Relaxed structures from a DFT study of these cases:
- Br in place of one Ti atom 4.2 Å below the Si-terminated C49-TiSi2(021) surface; axes a < c < b
- Br in place of one Ti atom 4.5 Å below the Si-terminated C49-TiSi2(021) surface; axes a < c < b

They can include metastable forms, forms that only their symmetry keeps from distorting, and reference structures, such as a clean host or a free molecule. Many lattices were held, and may come from another functional. Learned potentials proposed many of the starting structures, and made any amorphous part.

A slab (1 Br, 48 Si and 23 Ti atoms), relaxed in rev-vdW-DF2 with the first 24 atoms held:
72
Lattice="9.3262 0 0 -3.2944 8.7249 0 0 0 25.3" pbc="T T F"
Si 5.663 0.383 5.5
Si 7.674 3.291 5.5
Si 0.358 6.2 5.5
Si 3.088 2.163 5.871
Si 5.099 5.072 5.871
Si -2.217 7.98 5.871
Ti 8.273 0.728 6.526
Ti 0.958 3.636 6.526
Ti 2.968 6.545 6.526
Ti 5.544 2.615 6.798
Ti -1.771 5.523 6.798
Ti 0.239 8.431 6.798
Si 1.403 1.179 7.454
Si 3.414 4.087 7.454
Si 5.425 6.996 7.454
Si 6.144 0.051 7.824
Si 8.154 2.959 7.824
Si 0.839 5.868 7.824
Si 4.296 1.328 8.66
Si 6.307 4.237 8.66
Si -1.009 7.145 8.66
Si 9.037 0.2 9.031
Si 1.721 3.109 9.031
Si 3.732 6.017 9.031
Ti 6.912 1.671 9.694
Ti -0.405 4.578 9.704
Ti 1.605 7.485 9.694
Ti 2.178 0.647 10.011
Ti 4.185 3.551 10.011
Ti 6.193 6.464 10.008
Si 0.046 2.118 10.632
Si 2.056 5.026 10.632
Si 4.059 7.94 10.618
Si 4.788 0.988 11.003
Si 6.79 3.898 10.996
Si -0.521 6.813 10.996
Si 2.941 2.265 11.852
Si 4.961 5.162 11.862
Si -2.349 8.077 11.862
Si 7.666 1.153 12.206
Si 0.354 4.053 12.229
Si 2.356 6.963 12.206
Ti 5.555 2.596 12.881
Ti -1.774 5.525 12.852
Ti 0.261 8.428 12.881
Ti 4.83 7.407 13.089
Ti 0.798 1.584 13.153
Ti 2.821 4.511 13.153
Si 8.009 3.075 13.817
Si 0.679 5.963 13.817
Si 6.039 0.124 13.858
Si 3.42 1.934 14.172
Si 5.454 4.847 14.195
Si -1.88 7.727 14.195
Si 8.772 0.24 15.004
Si 1.589 3.2 14.998
Si 3.601 6.251 15.004
Si 6.313 2.104 15.457
Si -1.049 5.024 15.507
Si 0.988 7.892 15.457
Ti 2.095 0.659 15.952
Ti 4.145 3.624 15.952
Ti 6.1 6.528 16.006
Ti -0.518 2.494 16.306
Ti 1.505 5.421 16.306
Si 4.508 1.182 16.852
Si 6.666 3.954 17.012
Si -0.618 6.909 17.012
Si 8.909 0.064 17.308
Si 1.882 2.998 17.311
Si 3.815 6.184 17.308
Br 5.299 0.635 18.899

A slab (1 Br, 48 Si and 23 Ti atoms), relaxed in rev-vdW-DF2 with the first 24 atoms held:
72
Lattice="9.3262 0 0 -3.2944 8.7249 0 0 0 25.3" pbc="T T F"
Si 5.663 0.383 5.5
Si 7.674 3.291 5.5
Si 0.358 6.2 5.5
Si 3.088 2.163 5.871
Si 5.099 5.072 5.871
Si -2.217 7.98 5.871
Ti 8.273 0.728 6.526
Ti 0.958 3.636 6.526
Ti 2.968 6.545 6.526
Ti 5.544 2.615 6.798
Ti -1.771 5.523 6.798
Ti 0.239 8.431 6.798
Si 1.403 1.179 7.454
Si 3.414 4.087 7.454
Si 5.425 6.996 7.454
Si 6.144 0.051 7.824
Si 8.154 2.959 7.824
Si 0.839 5.868 7.824
Si 4.296 1.328 8.66
Si 6.307 4.237 8.66
Si -1.009 7.145 8.66
Si 9.037 0.2 9.031
Si 1.721 3.109 9.031
Si 3.732 6.017 9.031
Ti 6.907 1.669 9.698
Ti -0.405 4.576 9.702
Ti 1.61 7.485 9.697
Ti 2.169 0.641 10.003
Ti 4.185 3.552 9.996
Ti 6.202 6.468 10.01
Si 0.046 2.112 10.63
Si 2.06 5.025 10.634
Si 4.075 7.939 10.634
Si 4.777 0.988 10.995
Si 6.788 3.896 10.991
Si -0.526 6.808 10.984
Si 2.935 2.258 11.84
Si 4.966 5.164 11.852
Si -2.308 8.048 11.942
Si 7.672 1.167 12.227
Si 0.344 4.05 12.222
Si 2.372 6.966 12.225
Ti -1.766 5.519 12.85
Ti 0.231 8.412 12.845
Ti 5.523 2.62 12.853
Ti 0.79 1.606 13.127
Ti 2.821 4.497 13.124
Ti 4.837 7.413 13.123
Si 6.019 0.187 13.814
Si 0.706 5.963 13.796
Si 7.982 3.093 13.865
Si 3.426 1.862 14.157
Si 5.471 4.888 14.194
Si -1.843 7.544 14.371
Si 8.98 0.241 15.007
Si 1.569 3.181 14.974
Si 3.626 6.119 15.011
Si 1.045 7.932 15.398
Si 6.264 2.133 15.483
Si -1.095 5.114 15.488
Ti 4.062 3.537 15.886
Ti 2.134 0.669 16.01
Ti -0.56 2.553 16.344
Ti 1.487 5.435 16.263
Ti 3.534 8.333 16.288
Si 6.254 4.562 16.773
Si 4.673 1.04 17.02
Si -0.439 7.055 17.062
Si 9.199 0.08 17.317
Si 1.836 3.043 17.287
Si 4.128 5.91 17.311
Br 7.511 3.434 18.55

A slab (1 Br, 48 Si and 23 Ti atoms), relaxed in rev-vdW-DF2 with the first 24 atoms held:
72
Lattice="9.3262 0 0 -3.2944 8.7249 0 0 0 25.3" pbc="T T F"
Si 5.663 0.383 5.5
Si 7.674 3.291 5.5
Si 0.358 6.2 5.5
Si 3.088 2.163 5.871
Si 5.099 5.072 5.871
Si -2.217 7.98 5.871
Ti 8.273 0.728 6.526
Ti 0.958 3.636 6.526
Ti 2.968 6.545 6.526
Ti 5.544 2.615 6.798
Ti -1.771 5.523 6.798
Ti 0.239 8.431 6.798
Si 1.403 1.179 7.454
Si 3.414 4.087 7.454
Si 5.425 6.996 7.454
Si 6.144 0.051 7.824
Si 8.154 2.959 7.824
Si 0.839 5.868 7.824
Si 4.296 1.328 8.66
Si 6.307 4.237 8.66
Si -1.009 7.145 8.66
Si 9.037 0.2 9.031
Si 1.721 3.109 9.031
Si 3.732 6.017 9.031
Ti 6.911 1.666 9.696
Ti -0.404 4.578 9.701
Ti 1.609 7.488 9.696
Ti 2.173 0.645 10.004
Ti 4.185 3.556 10.004
Ti 6.195 6.463 10.017
Si 0.048 2.111 10.631
Si 2.063 5.025 10.631
Si 4.073 7.93 10.637
Si 4.778 0.995 10.995
Si 6.783 3.899 10.981
Si -0.525 6.819 10.981
Si 2.943 2.264 11.858
Si 4.99 5.14 11.925
Si -2.319 8.057 11.926
Si 7.673 1.151 12.211
Si 0.358 4.05 12.214
Si 2.36 6.956 12.21
Ti 5.533 2.623 12.845
Ti -1.763 5.517 12.818
Ti 0.227 8.438 12.845
Ti 0.801 1.601 13.142
Ti 2.806 4.501 13.141
Ti 4.83 7.406 13.142
Si 5.997 0.152 13.794
Si 7.994 3.071 13.806
Si 0.678 5.977 13.806
Si 3.459 1.906 14.191
Si 5.617 4.873 14.333
Si -1.847 7.564 14.334
Si 8.978 0.222 15.016
Si 1.598 3.193 14.994
Si 3.689 6.064 15.015
Si 6.304 2.031 15.415
Si -1.072 5.039 15.402
Si 1.052 7.926 15.415
Ti 2.142 0.661 16.014
Ti 4.158 3.578 16.013
Ti -0.563 2.54 16.266
Ti 1.445 5.444 16.266
Ti 3.534 8.302 16.295
Si 4.701 1.048 17.004
Si 6.598 3.949 16.962
Si -0.632 6.974 16.963
Si 9.181 0.102 17.332
Si 1.799 3.054 17.309
Si 3.874 5.914 17.332
Br -2.167 5.78 18.734

A slab (1 Br, 48 Si and 23 Ti atoms), relaxed in rev-vdW-DF2 with the first 24 atoms held:
72
Lattice="9.3262 0 0 -3.2944 8.7249 0 0 0 25.3" pbc="T T F"
Si 5.663 0.383 5.5
Si 7.674 3.291 5.5
Si 0.358 6.2 5.5
Si 3.088 2.163 5.871
Si 5.099 5.072 5.871
Si -2.217 7.98 5.871
Ti 8.273 0.728 6.526
Ti 0.958 3.636 6.526
Ti 2.968 6.545 6.526
Ti 5.544 2.615 6.798
Ti -1.771 5.523 6.798
Ti 0.239 8.431 6.798
Si 1.403 1.179 7.454
Si 3.414 4.087 7.454
Si 5.425 6.996 7.454
Si 6.144 0.051 7.824
Si 8.154 2.959 7.824
Si 0.839 5.868 7.824
Si 4.296 1.328 8.66
Si 6.307 4.237 8.66
Si -1.009 7.145 8.66
Si 9.037 0.2 9.031
Si 1.721 3.109 9.031
Si 3.732 6.017 9.031
Ti 6.908 1.677 9.717
Ti -0.425 4.592 9.709
Ti 1.598 7.487 9.718
Ti 2.177 0.654 10.021
Ti 4.179 3.55 10.021
Ti 6.183 6.471 9.999
Si 4.051 7.945 10.452
Si 0.083 2.136 10.619
Si 2.051 4.985 10.619
Si 4.765 1.004 11.034
Si 6.733 3.943 11.008
Si -0.583 6.849 11.008
Si 2.933 2.271 11.895
Si 4.934 5.233 11.921
Si -2.425 8.078 11.921
Si 7.663 1.486 12.186
Si 2.046 6.848 12.186
Si 0.295 4.095 12.266
Ti 5.496 2.664 12.926
Ti -1.814 5.553 12.9
Ti 0.177 8.46 12.925
Br 4.149 7.881 12.995
Ti 0.787 1.649 13.184
Ti 2.757 4.499 13.184
Si 7.954 3.119 13.96
Si 0.619 6 13.96
Si 5.635 0.403 14.188
Si 3.373 1.967 14.252
Si 5.417 4.878 14.264
Si -1.922 7.752 14.264
Si 8.894 0.306 15.123
Si 1.547 3.23 15.09
Si 3.582 6.115 15.123
Si -1.12 5.073 15.564
Si 6.265 2.223 15.707
Si 0.861 7.897 15.709
Ti 2.06 0.74 16.092
Ti 4.058 3.629 16.092
Ti 6.056 6.56 16.139
Ti -0.576 2.591 16.393
Ti 1.395 5.442 16.394
Ti 3.422 8.381 16.474
Si 4.6 1.12 17.15
Si 6.657 4.112 17.211
Si -0.769 6.862 17.211
Si 9.144 0.202 17.441
Si 1.804 3.052 17.417
Si 3.768 5.917 17.441

A slab (1 Br, 48 Si and 23 Ti atoms), relaxed in rev-vdW-DF2 with the first 24 atoms held:
72
Lattice="9.3262 0 0 -3.2944 8.7249 0 0 0 25.3" pbc="T T F"
Si 5.663 0.383 5.5
Si 7.674 3.291 5.5
Si 0.358 6.2 5.5
Si 3.088 2.163 5.871
Si 5.099 5.072 5.871
Si -2.217 7.98 5.871
Ti 8.273 0.728 6.526
Ti 0.958 3.636 6.526
Ti 2.968 6.545 6.526
Ti 5.544 2.615 6.798
Ti -1.771 5.523 6.798
Ti 0.239 8.431 6.798
Si 1.403 1.179 7.454
Si 3.414 4.087 7.454
Si 5.425 6.996 7.454
Si 6.144 0.051 7.824
Si 8.154 2.959 7.824
Si 0.839 5.868 7.824
Si 4.296 1.328 8.66
Si 6.307 4.237 8.66
Si -1.009 7.145 8.66
Si 9.037 0.2 9.031
Si 1.721 3.109 9.031
Si 3.732 6.017 9.031
Ti 6.918 1.666 9.714
Ti -0.412 4.583 9.703
Ti 1.612 7.481 9.714
Ti 2.178 0.639 10.016
Ti 4.193 3.554 10.016
Ti 6.187 6.468 10.017
Si 0.083 2.133 10.619
Si 2.055 4.986 10.619
Si 4.088 7.919 10.598
Si 4.775 0.997 10.997
Si 6.749 3.94 10.992
Si -0.575 6.836 10.992
Si 2.949 2.26 11.851
Si 4.952 5.261 11.959
Si -2.445 8.051 11.959
Si 7.711 1.302 12.171
Si 0.338 4.064 12.243
Si 2.232 6.868 12.172
Ti 5.552 2.646 12.857
Ti -1.76 5.515 12.88
Ti 0.213 8.412 12.857
Ti 0.863 1.613 13.164
Ti 2.817 4.439 13.165
Br 4.179 7.857 13.58
Si 8.022 3.043 13.888
Si 0.714 5.962 13.889
Si 5.52 0.481 14.097
Si 3.405 1.944 14.193
Si 5.564 4.765 14.289
Si -1.766 7.653 14.29
Si 1.617 3.181 15.076
Si 9.176 0.268 15.182
Si 3.717 5.863 15.183
Si -1.008 4.995 15.531
Si 6.368 2.144 15.644
Si 0.97 7.826 15.645
Ti 2.234 0.691 16.125
Ti 4.164 3.483 16.126
Ti 6.199 6.46 16.184
Ti 3.547 8.294 16.202
Ti -0.496 2.507 16.338
Ti 1.5 5.395 16.338
Si 4.75 1.014 17.114
Si 6.768 4.014 17.173
Si -0.639 6.791 17.173
Si 1.869 3.006 17.405
Si 9.191 0.107 17.478
Si 3.874 5.905 17.479

A slab (1 Br, 48 Si and 23 Ti atoms), relaxed in rev-vdW-DF2 with the first 24 atoms held:
72
Lattice="9.3262 0 0 -3.2944 8.7249 0 0 0 25.3" pbc="T T F"
Si 5.663 0.383 5.5
Si 7.674 3.291 5.5
Si 0.358 6.2 5.5
Si 3.088 2.163 5.871
Si 5.099 5.072 5.871
Si -2.217 7.98 5.871
Ti 8.273 0.728 6.526
Ti 0.958 3.636 6.526
Ti 2.968 6.545 6.526
Ti 5.544 2.615 6.798
Ti -1.771 5.523 6.798
Ti 0.239 8.431 6.798
Si 1.403 1.179 7.454
Si 3.414 4.087 7.454
Si 5.425 6.996 7.454
Si 6.144 0.051 7.824
Si 8.154 2.959 7.824
Si 0.839 5.868 7.824
Si 4.296 1.328 8.66
Si 6.307 4.237 8.66
Si -1.009 7.145 8.66
Si 9.037 0.2 9.031
Si 1.721 3.109 9.031
Si 3.732 6.017 9.031
Ti 6.893 1.663 9.691
Ti -0.414 4.588 9.707
Ti 1.61 7.491 9.682
Ti 2.176 0.643 10.007
Ti 4.177 3.569 9.982
Ti 6.179 6.463 9.971
Si 0.043 2.11 10.625
Si 2.059 5.044 10.615
Si 4.062 7.937 10.612
Si 6.753 3.885 10.943
Si 4.736 0.916 11.076
Si -0.468 6.892 11.06
Si 4.947 5.194 11.835
Si -2.381 8.043 11.846
Si 2.969 2.281 11.853
Si 7.66 1.151 12.225
Si 0.392 4.032 12.208
Si 2.253 7.071 12.247
Ti -1.763 5.431 12.706
Ti 5.553 2.689 12.817
Ti 2.85 4.564 13.128
Ti 4.813 7.434 13.119
Ti 0.825 1.569 13.161
Si 5.982 0.22 13.798
Si 8 3.062 13.788
Si 0.686 5.918 13.757
Br -0.433 8.592 14.031
Si 3.556 2.215 14.246
Si 5.475 4.958 14.286
Si -2.363 6.968 14.5
Si 1.577 3.273 15.014
Si 3.516 6.198 15.035
Si 8.914 0.243 15.076
Si 6.233 2.181 15.427
Si -1.112 5.092 15.458
Ti 4.095 3.762 16.099
Ti -0.618 2.602 16.249
Ti 1.998 0.857 16.262
Ti 1.33 5.527 16.251
Ti 3.382 8.464 16.27
Ti 5.887 6.559 16.639
Si 0.882 8.043 16.658
Si 6.663 4.002 17.054
Si 4.73 1.48 17.237
Si -0.908 6.712 17.303
Si 8.983 0.325 17.437
Si 1.708 3.196 17.367
Si 3.551 6.016 17.413

A slab (1 Br, 48 Si and 23 Ti atoms), relaxed in rev-vdW-DF2 with the first 24 atoms held:
72
Lattice="9.3262 0 0 -3.2944 8.7249 0 0 0 25.3" pbc="T T F"
Si 5.663 0.383 5.5
Si 7.674 3.291 5.5
Si 0.358 6.2 5.5
Si 3.088 2.163 5.871
Si 5.099 5.072 5.871
Si -2.217 7.98 5.871
Ti 8.273 0.728 6.526
Ti 0.958 3.636 6.526
Ti 2.968 6.545 6.526
Ti 5.544 2.615 6.798
Ti -1.771 5.523 6.798
Ti 0.239 8.431 6.798
Si 1.403 1.179 7.454
Si 3.414 4.087 7.454
Si 5.425 6.996 7.454
Si 6.144 0.051 7.824
Si 8.154 2.959 7.824
Si 0.839 5.868 7.824
Si 4.296 1.328 8.66
Si 6.307 4.237 8.66
Si -1.009 7.145 8.66
Si 9.037 0.2 9.031
Si 1.721 3.109 9.031
Si 3.732 6.017 9.031
Ti 6.886 1.678 9.685
Ti -0.422 4.594 9.681
Ti 1.613 7.485 9.68
Ti 2.175 0.645 9.996
Ti 4.169 3.556 9.992
Ti 6.191 6.476 9.991
Si 0.026 2.127 10.636
Si 2.049 5.029 10.608
Si 4.07 7.942 10.614
Si 4.739 0.906 11.042
Si 6.764 3.911 10.972
Si -0.451 6.874 11.037
Si 4.908 5.203 11.802
Si 2.96 2.209 11.896
Si -2.294 8.075 11.893
Si 7.621 1.125 12.223
Si 0.36 4.1 12.211
Si 2.241 7.072 12.202
Ti 5.512 2.631 12.82
Ti -1.816 5.544 12.792
Ti 0.782 1.6 13.13
Ti 2.808 4.516 13.107
Ti 4.834 7.419 13.115
Si 5.879 0.121 13.845
Si 7.996 3.078 13.77
Si 0.685 6.088 13.771
Si 5.388 4.855 14.136
Si 3.448 1.726 14.188
Si -1.705 7.782 14.2
Si 8.917 0.277 14.99
Si 1.623 3.197 14.979
Si 3.548 6.169 14.959
Si -1.014 5.083 15.18
Si 6.275 2.089 15.27
Ti 4.086 3.604 15.984
Ti 6.097 6.506 15.954
Ti 2.043 0.759 16.103
Ti -0.547 2.577 16.229
Ti 1.405 5.45 16.189
Ti 3.456 8.418 16.301
Si 6.526 4.006 16.928
Br 0.877 7.907 16.887
Si 9.169 0.096 17.309
Si 3.849 5.935 17.268
Si 1.753 3.217 17.366
Si -1.075 5.485 17.479
Si 5.744 1.904 17.63
Si 3.422 1.859 18.064
